Relaxed structures from a DFT study of the gas-phase ligand exchange Pt(acac)2 + AlH(CH3)2 → PtH(acac) + Al(acac)(CH3)2; acac: acetylacetonate

They can include metastable forms and fragments. Learned potentials proposed many of the starting structures.

The products' complex (1 Al, 12 C, 21 H, 4 O and 1 Pt atoms, singlet), relaxed in ωB97X-D3(BJ):
39
pbc="F F F"
Pt -0.683 -0.187 0.109
C -4.553 -1.838 -0.724
H -5.145 -1.035 -0.258
H -5.026 -2.807 -0.52
H -4.55 -1.652 -1.809
C -3.135 -1.764 -0.21
O -2.572 -0.64 -0.432
C -2.584 -2.885 0.434
H -3.232 -3.757 0.523
C -1.288 -3.004 0.975
C -0.886 -4.308 1.627
H -0.006 -4.714 1.105
H -0.586 -4.11 2.668
H -1.691 -5.054 1.616
O -0.392 -2.106 0.973
C 2.154 -1.294 -1.077
H 1.828 -2.07 -0.374
H 1.708 -1.474 -2.065
H 3.25 -1.318 -1.192
C 1.766 0.08 -0.612
O 1.965 1.035 -1.425
C 1.287 0.265 0.737
H 1.484 -0.541 1.448
C 1.058 1.579 1.297
C 0.616 1.699 2.726
H 0.433 0.72 3.184
H 1.393 2.243 3.286
H -0.303 2.302 2.757
O 1.226 2.652 0.658
Al 1.765 2.852 -1.125
C 3.546 3.656 -1.094
H 3.514 4.706 -0.752
H 4.006 3.664 -2.097
H 4.239 3.118 -0.424
C 0.298 3.577 -2.181
H -0.632 2.997 -2.07
H 0.074 4.62 -1.895
H 0.551 3.589 -3.256
H -0.9 1.204 -0.528

The products' complex (1 Al, 12 C, 21 H, 4 O and 1 Pt atoms, singlet), relaxed in ωB97X-D3(BJ):
39
pbc="F F F"
Pt 0.654 0.193 -1.341
C -0.354 -1.043 3.331
H -0.285 -2.085 3.667
H -0.019 -0.37 4.136
H -1.406 -0.794 3.118
C 0.457 -0.769 2.088
O 0.383 0.44 1.681
C 1.214 -1.81 1.542
H 1.244 -2.713 2.153
C 1.983 -1.893 0.357
C 2.926 -3.065 0.211
H 3.936 -2.675 0.018
H 2.947 -3.708 1.101
H 2.629 -3.656 -0.669
O 2.001 -1.121 -0.649
C -2.632 2.495 -2.711
H -2.445 3.344 -2.034
H -3.712 2.313 -2.782
H -2.239 2.773 -3.701
C -1.878 1.296 -2.196
O -0.612 1.482 -2.153
C -2.579 0.14 -1.829
H -3.663 0.173 -1.938
C -2.022 -1.077 -1.385
C -2.932 -2.252 -1.119
H -2.755 -2.616 -0.095
H -2.666 -3.07 -1.807
H -3.994 -2.002 -1.245
O -0.789 -1.302 -1.187
Al 1.242 1.618 0.58
C 0.135 3.228 0.476
H 0.388 3.833 -0.41
H 0.256 3.871 1.365
H -0.935 2.968 0.4
C 3.139 1.641 1.064
H 3.721 2.285 0.382
H 3.289 2.032 2.086
H 3.592 0.637 1.025
H 1.779 1.259 -1.528

The reactants' complex (1 Al, 12 C, 21 H, 4 O and 1 Pt atoms, singlet), relaxed in ωB97X-D3(BJ):
39
pbc="F F F"
Pt -0.225 0.494 0.679
C 2.114 -2.969 1.38
H 2.808 -3.256 2.18
H 1.316 -3.722 1.293
H 2.646 -2.946 0.417
C 1.493 -1.618 1.618
O 0.663 -1.267 0.716
C 1.844 -0.864 2.75
H 2.568 -1.307 3.433
C 1.337 0.399 3.091
C 1.789 1.07 4.363
H 0.909 1.277 4.992
H 2.505 0.458 4.925
H 2.249 2.038 4.113
O 0.495 1.087 2.419
C -2.835 3.803 0.017
H -2.582 4.246 0.989
H -3.925 3.729 -0.1
H -2.454 4.461 -0.782
C -2.181 2.454 -0.122
O -1.194 2.245 0.634
C -2.705 1.541 -1.086
H -3.644 1.828 -1.561
C -2.105 0.391 -1.557
C -2.743 -0.426 -2.638
H -2.817 -1.47 -2.3
H -2.089 -0.409 -3.524
H -3.737 -0.044 -2.901
O -0.953 -0.072 -1.125
Al 0.524 -0.653 -2.389
C 0.306 -2.61 -2.462
H 0.37 -3.06 -1.456
H 1.099 -3.073 -3.077
H -0.657 -2.924 -2.903
C 2.19 0.124 -1.676
H 2.657 -0.453 -0.862
H 2.927 0.186 -2.498
H 2.049 1.156 -1.308
H -0.012 0.156 -3.683
